Relaxed structures from a DFT study of CH2CHC adsorbed on Al/Sc-terminated Al3Sc(111)

They can include metastable forms and reference structures, such as a clean host or a free molecule. Learned potentials proposed many of the starting structures, and made any amorphous part.

A slab (Al48C3H3Sc16), relaxed in rev-vdW-DF2 with the first 32 atoms held:
70
Lattice="11.5808 0 0 -5.7904 10.0292 0 0 0 22.5" pbc="T T F"
Sc 0 0 6
Al 2.895 0 6
Sc 5.79 0 6
Al 8.686 0 6
Al -1.448 2.507 6
Al 1.448 2.507 6
Al 4.343 2.507 6
Al 7.238 2.507 6
Sc -2.895 5.015 6
Al 0 5.015 6
Sc 2.895 5.015 6
Al 5.79 5.015 6
Al -4.343 7.522 6
Al -1.448 7.522 6
Al 1.448 7.522 6
Al 4.343 7.522 6
Al 1.448 0.836 8.364
Al 4.343 0.836 8.364
Al 7.238 0.836 8.364
Al 10.133 0.836 8.364
Sc 0 3.343 8.364
Al 2.895 3.343 8.364
Sc 5.79 3.343 8.364
Al 8.686 3.343 8.364
Al -1.448 5.85 8.364
Al 1.448 5.85 8.364
Al 4.343 5.85 8.364
Al 7.238 5.85 8.364
Sc -2.895 8.358 8.364
Al 0 8.358 8.364
Sc 2.895 8.358 8.364
Al 5.79 8.358 8.364
Sc 2.898 1.674 10.707
Sc 8.676 1.7 10.736
Al -1.428 4.18 10.733
Al -2.889 6.715 10.742
Al 2.885 6.697 10.739
Sc 5.79 6.702 10.748
Al -4.328 9.196 10.745
Al 1.447 9.191 10.734
Al -0.019 1.692 10.823
Al 5.781 1.71 10.755
Al 1.423 4.153 10.76
Al 4.375 4.176 10.759
Al 7.208 4.176 10.755
Sc 0.009 6.681 10.761
Al -1.496 9.171 10.774
Al 4.281 9.187 10.805
Sc 5.773 -0.001 13.039
Sc -2.88 5.006 13.031
Sc 2.899 5.009 13.035
Al -4.199 7.5 13.139
Sc 5.765 9.934 13.11
Al 8.584 0.035 13.205
Al 1.49 2.507 13.192
Al 7.186 2.54 13.181
Al 1.518 7.55 13.23
Al 4.364 2.526 13.252
Al -0.003 4.945 13.26
Al 5.786 4.995 13.259
Al -1.426 7.518 13.284
Al 4.357 7.459 13.324
Al -2.886 9.992 13.258
Al -1.462 2.562 13.456
C 9.97 0.862 14.456
C 4.891 8.628 15.199
C 10.706 0.062 15.312
H 3.874 8.235 15.399
H 5.616 8.095 15.829
H -0.142 0.493 16.012

A slab (Al48C3H3Sc16), relaxed in rev-vdW-DF2 with the first 32 atoms held:
70
Lattice="11.5808 0 0 -5.7904 10.0292 0 0 0 22.5" pbc="T T F"
Sc 0 0 6
Al 2.895 0 6
Sc 5.79 0 6
Al 8.686 0 6
Al -1.448 2.507 6
Al 1.448 2.507 6
Al 4.343 2.507 6
Al 7.238 2.507 6
Sc -2.895 5.015 6
Al 0 5.015 6
Sc 2.895 5.015 6
Al 5.79 5.015 6
Al -4.343 7.522 6
Al -1.448 7.522 6
Al 1.448 7.522 6
Al 4.343 7.522 6
Al 1.448 0.836 8.364
Al 4.343 0.836 8.364
Al 7.238 0.836 8.364
Al 10.133 0.836 8.364
Sc 0 3.343 8.364
Al 2.895 3.343 8.364
Sc 5.79 3.343 8.364
Al 8.686 3.343 8.364
Al -1.448 5.85 8.364
Al 1.448 5.85 8.364
Al 4.343 5.85 8.364
Al 7.238 5.85 8.364
Sc -2.895 8.358 8.364
Al 0 8.358 8.364
Sc 2.895 8.358 8.364
Al 5.79 8.358 8.364
Sc 2.91 1.692 10.702
Al -1.425 4.157 10.747
Al -2.891 6.697 10.732
Sc -0.025 6.681 10.719
Al -1.475 9.191 10.749
Al 4.315 9.185 10.738
Al 0.015 1.681 10.759
Al 5.806 1.711 10.764
Sc 8.691 1.66 10.766
Al 1.401 4.154 10.77
Al 4.372 4.184 10.771
Al 7.211 4.17 10.769
Al 2.871 6.714 10.752
Sc 5.796 6.716 10.796
Al -4.297 9.184 10.765
Al 1.472 9.164 10.771
Sc 5.769 0.006 13.033
Sc -2.893 5.019 13.038
Sc 2.867 4.997 13.047
Al -1.375 2.579 13.149
Sc 5.832 9.933 13.086
Al 2.956 0.035 13.168
Al -0.006 4.991 13.249
Al -1.499 7.538 13.242
Al 1.384 7.511 13.219
Al 4.212 7.454 13.164
Al 1.44 2.505 13.257
Al 4.351 2.534 13.272
Al 7.195 2.524 13.277
Al 5.778 4.996 13.259
Al -4.274 7.535 13.312
Al 8.543 0.058 13.412
C 4.148 9.108 14.371
C 6.386 8.41 15.179
H 6.131 7.334 15.302
C 5.191 9.254 15.268
H -4.379 8.676 15.864
H 11.009 0.057 15.988

A slab (Al48C3H3Sc16), relaxed in rev-vdW-DF2 with the first 32 atoms held:
70
Lattice="11.5808 0 0 -5.7904 10.0292 0 0 0 22.5" pbc="T T F"
Sc 0 0 6
Al 2.895 0 6
Sc 5.79 0 6
Al 8.686 0 6
Al -1.448 2.507 6
Al 1.448 2.507 6
Al 4.343 2.507 6
Al 7.238 2.507 6
Sc -2.895 5.015 6
Al 0 5.015 6
Sc 2.895 5.015 6
Al 5.79 5.015 6
Al -4.343 7.522 6
Al -1.448 7.522 6
Al 1.448 7.522 6
Al 4.343 7.522 6
Al 1.448 0.836 8.364
Al 4.343 0.836 8.364
Al 7.238 0.836 8.364
Al 10.133 0.836 8.364
Sc 0 3.343 8.364
Al 2.895 3.343 8.364
Sc 5.79 3.343 8.364
Al 8.686 3.343 8.364
Al -1.448 5.85 8.364
Al 1.448 5.85 8.364
Al 4.343 5.85 8.364
Al 7.238 5.85 8.364
Sc -2.895 8.358 8.364
Al 0 8.358 8.364
Sc 2.895 8.358 8.364
Al 5.79 8.358 8.364
Al -0.013 1.698 10.744
Al 5.789 1.703 10.749
Al 7.222 4.178 10.74
Sc -0.01 6.701 10.698
Sc 5.777 6.702 10.712
Al -4.333 9.185 10.748
Sc 2.888 1.667 10.763
Sc 8.678 1.683 10.761
Al -1.428 4.175 10.751
Al 1.428 4.161 10.826
Al 4.348 4.157 10.798
Al -2.904 6.739 10.761
Al 2.882 6.707 10.777
Al -1.474 9.185 10.751
Al 1.469 9.177 10.76
Al 4.299 9.179 10.762
Sc 5.782 0.006 13.041
Sc -2.893 5.019 13.036
Sc 5.775 10.025 13.033
Al 5.869 5.009 13.072
Al -1.402 2.53 13.248
Al -0.051 5.045 13.151
Sc 2.918 5.036 13.178
Al 1.449 7.578 13.219
Al 4.316 7.58 13.242
Al -2.907 9.97 13.171
Al 7.192 2.526 13.255
Al -4.34 7.542 13.272
Al -1.473 7.539 13.254
Al 2.882 10.01 13.271
Al 1.398 2.438 13.407
Al 4.371 2.468 13.399
C 2.865 3.197 14.495
C 2.779 4.232 15.459
H 4.802 4.995 15.508
C 3.747 5.2 15.704
H 1.8 4.412 15.933
H 3.54 6.034 16.377

A slab (Al48C3H3Sc16), relaxed in rev-vdW-DF2 with the first 32 atoms held:
70
Lattice="11.5808 0 0 -5.7904 10.0292 0 0 0 22.5" pbc="T T F"
Sc 0 0 6
Al 2.895 0 6
Sc 5.79 0 6
Al 8.686 0 6
Al -1.448 2.507 6
Al 1.448 2.507 6
Al 4.343 2.507 6
Al 7.238 2.507 6
Sc -2.895 5.015 6
Al 0 5.015 6
Sc 2.895 5.015 6
Al 5.79 5.015 6
Al -4.343 7.522 6
Al -1.448 7.522 6
Al 1.448 7.522 6
Al 4.343 7.522 6
Al 1.448 0.836 8.364
Al 4.343 0.836 8.364
Al 7.238 0.836 8.364
Al 10.133 0.836 8.364
Sc 0 3.343 8.364
Al 2.895 3.343 8.364
Sc 5.79 3.343 8.364
Al 8.686 3.343 8.364
Al -1.448 5.85 8.364
Al 1.448 5.85 8.364
Al 4.343 5.85 8.364
Al 7.238 5.85 8.364
Sc -2.895 8.358 8.364
Al 0 8.358 8.364
Sc 2.895 8.358 8.364
Al 5.79 8.358 8.364
Al 0.017 1.665 10.729
Sc 2.899 1.671 10.736
Al 5.782 1.685 10.724
Sc 0.011 6.726 10.704
Sc 5.79 6.678 10.688
Al 1.446 9.185 10.72
Sc 8.685 1.653 10.764
Al -1.443 4.207 10.765
Al 1.409 4.169 10.776
Al 4.369 4.161 10.758
Al 7.217 4.159 10.812
Al -2.899 6.692 10.819
Al 2.901 6.724 10.761
Al -4.341 9.176 10.798
Al -1.51 9.165 10.764
Al 4.317 9.173 10.795
Al -1.25 2.675 13.004
Sc 2.905 5.021 13.037
Sc -0.025 10.024 13.005
Sc 11.508 0.042 13.146
Al 4.373 2.526 13.244
Al 7.154 2.475 13.244
Al 5.741 5.032 13.187
Al 0.064 5.106 13.21
Al 4.349 7.496 13.206
Al 1.485 7.577 13.24
Al 1.471 2.532 13.253
Sc 8.69 4.914 13.25
Al -1.478 7.535 13.261
Al -4.355 7.554 13.272
Al -2.927 9.999 13.264
Al 2.846 10.004 13.289
C 8.834 3.028 14.361
C 9.598 0.714 15.092
H 10.683 0.994 15.103
C 8.745 1.913 15.193
H 7.931 1.84 15.934
H 3.627 9.981 15.865

A slab (Al48C3H3Sc16), relaxed in rev-vdW-DF2 with the first 32 atoms held:
70
Lattice="11.5808 0 0 -5.7904 10.0292 0 0 0 22.5" pbc="T T F"
Sc 0 0 6
Al 2.895 0 6
Sc 5.79 0 6
Al 8.686 0 6
Al -1.448 2.507 6
Al 1.448 2.507 6
Al 4.343 2.507 6
Al 7.238 2.507 6
Sc -2.895 5.015 6
Al 0 5.015 6
Sc 2.895 5.015 6
Al 5.79 5.015 6
Al -4.343 7.522 6
Al -1.448 7.522 6
Al 1.448 7.522 6
Al 4.343 7.522 6
Al 1.448 0.836 8.364
Al 4.343 0.836 8.364
Al 7.238 0.836 8.364
Al 10.133 0.836 8.364
Sc 0 3.343 8.364
Al 2.895 3.343 8.364
Sc 5.79 3.343 8.364
Al 8.686 3.343 8.364
Al -1.448 5.85 8.364
Al 1.448 5.85 8.364
Al 4.343 5.85 8.364
Al 7.238 5.85 8.364
Sc -2.895 8.358 8.364
Al 0 8.358 8.364
Sc 2.895 8.358 8.364
Al 5.79 8.358 8.364
Al 0.028 1.648 10.73
Sc 2.913 1.674 10.736
Al 5.793 1.69 10.738
Sc 8.699 1.663 10.749
Al -1.466 4.236 10.709
Sc 0.002 6.723 10.711
Sc 5.783 6.679 10.683
Al 1.441 9.189 10.711
Al 1.407 4.165 10.786
Al 4.37 4.162 10.753
Al 7.207 4.156 10.821
Al -2.914 6.704 10.816
Al 2.898 6.722 10.761
Al -4.351 9.184 10.817
Al -1.514 9.167 10.765
Al 4.318 9.169 10.799
Al -1.141 2.747 12.938
Sc 2.918 5.013 13.037
Sc -0.033 10.012 13.008
Sc 11.475 0.049 13.198
Sc 8.699 4.936 13.213
Al 5.763 5.016 13.202
Al 0.074 5.139 13.23
Al 4.351 7.471 13.197
Al 1.484 7.559 13.239
Al 2.841 9.921 13.187
Al 1.534 2.518 13.259
Al 4.399 2.523 13.262
Al 7.193 2.453 13.284
Al -1.486 7.544 13.267
Al 7.213 7.551 13.269
Al -2.93 9.999 13.281
C 8.916 3.012 14.275
C 9.651 0.6 14.95
C 9.751 2.083 14.935
H 10.517 0.124 15.46
H 8.763 0.214 15.491
H -1.004 2.496 15.542
